Relaxed point defects in Fe7Ga3 (C2/m)

Each is one defect in a periodic cell, named by the atoms that it adds and removes. Nearby atoms may have rearranged, and its site needn't be the most stable one. Unless it was free, the lattice is the bulk crystal's, which may come from another functional.

One Fe vacancy (Fe41Ga18, net moment 103.9 μB), relaxed in r2SCAN:
59
Lattice="2.451 0 -10.42 8.1099 -5.1457 -5.0618 -16.2197 0 10.1236" pbc="T T T"
Fe 4.044 -1.752 -11.402
Ga 5.026 -3.443 -9.754
Fe 3.408 -1.727 -8.829
Fe -0.769 -3.427 -8.39
Fe -0.741 0 -8.411
Ga 1.846 -3.434 -7.807
Ga 1.823 0 -7.839
Fe 4.457 -3.402 -7.218
Fe 0.267 -1.721 -6.818
Fe -4.065 -3.393 -6.34
Fe -4.008 0 -6.327
Fe 2.845 -1.711 -6.183
Ga -1.369 -3.422 -5.883
Ga -1.325 0 -5.871
Fe 1.233 -3.439 -5.207
Fe 1.223 0 -5.201
Ga -3.084 -1.703 -4.692
Ga 3.823 -3.416 -4.559
Fe -7.291 0 -4.318
Fe -0.393 -1.748 -4.222
Fe -4.702 -3.419 -3.767
Fe -4.687 0 -3.742
Fe 2.18 -1.736 -3.596
Fe -8.879 -1.718 -3.328
Fe -2 -3.461 -3.183
Fe -1.979 0 -3.188
Ga -6.264 -1.712 -2.745
Ga 0.548 -3.522 -2.579
Ga 0.604 0 -2.604
Fe -3.653 -1.744 -2.156
Fe 3.215 -3.443 -2.04
Fe -7.843 -3.425 -1.756
Fe -7.858 0 -1.747
Fe -0.966 -1.739 -1.613
Fe -5.265 -3.435 -1.122
Fe -5.233 0 -1.121
Ga -9.478 -1.723 -0.821
Ga -2.509 -3.539 -0.707
Ga -2.563 0 -0.675
Fe -6.877 -1.707 -0.145
Fe -0.014 -3.487 -0.01
Fe -0.008 0 -0.007
Ga -11.208 0 0.349
Ga -4.286 -1.73 0.503
Fe -8.503 -3.398 0.84
Fe -8.532 0 0.779
Fe -1.624 -1.754 0.938
Fe -5.93 -3.41 1.466
Fe -5.912 0 1.46
Fe -10.11 -1.685 1.878
Ga -7.562 -1.624 2.482
Fe -11.812 0 2.858
Fe -4.895 -1.703 3.022
Fe -9.076 -3.406 3.449
Ga -10.618 -1.607 4.355
Fe -8.123 -1.658 5.052
Ga -12.421 0 5.584
Fe -9.734 -3.391 6
Fe -13.034 0 8.105

One Ga vacancy (Fe42Ga17, net moment 106.7 μB), relaxed in r2SCAN:
59
Lattice="2.451 0 -10.42 8.1099 -5.1457 -5.0618 -16.2197 0 10.1236" pbc="T T T"
Fe 4.091 -1.617 -11.335
Fe 2.466 -3.392 -10.418
Ga 5.024 -3.38 -9.751
Fe 3.458 -1.601 -8.845
Fe -0.745 -3.444 -8.393
Fe -0.774 0 -8.389
Ga 1.861 -3.403 -7.828
Ga 1.798 0 -7.811
Fe 4.427 -3.397 -7.249
Fe 0.23 -1.749 -6.806
Fe -4.019 -3.529 -6.273
Fe -4.026 0 -6.305
Fe 2.832 -1.701 -6.18
Ga -1.37 0 -5.877
Ga -1.402 -3.521 -5.836
Fe -5.644 -1.754 -5.357
Fe 1.232 -3.43 -5.204
Fe 1.202 0 -5.211
Ga -3.086 -1.765 -4.689
Ga 3.797 -3.416 -4.538
Fe -0.416 -1.741 -4.246
Fe -4.652 -3.545 -3.783
Fe -4.682 0 -3.758
Fe 2.182 -1.701 -3.602
Fe -8.855 -1.701 -3.331
Fe -2.017 -3.52 -3.226
Fe -2.008 0 -3.214
Ga -6.249 -1.742 -2.766
Ga 0.626 -3.413 -2.585
Ga 0.592 0 -2.608
Fe -3.683 -1.748 -2.187
Fe 3.217 -3.388 -2.008
Fe -7.831 0 -1.756
Fe -7.88 -3.396 -1.744
Fe -0.991 -1.721 -1.634
Fe -5.278 -3.444 -1.118
Fe -5.259 0 -1.125
Ga -9.511 -1.625 -0.774
Ga -2.569 -3.444 -0.68
Ga -2.607 0 -0.692
Fe -6.878 -1.716 -0.142
Fe -0.057 0 -0.022
Ga -4.313 -1.73 0.524
Fe -8.526 -3.405 0.816
Fe -8.467 0 0.841
Fe -1.643 -1.718 0.961
Fe -5.927 -3.444 1.46
Fe -5.9 0 1.488
Fe -10.126 -1.626 1.835
Ga -7.483 -1.733 2.477
Fe -11.793 0 2.886
Fe -4.893 -1.758 3.054
Fe -9.101 -3.425 3.428
Fe -9.057 0 3.446
Ga -10.679 -1.701 4.382
Ga -12.412 0 5.569
Fe -9.753 -3.428 6.023
Fe -9.698 0 6.026
Fe -12.995 0 8.064
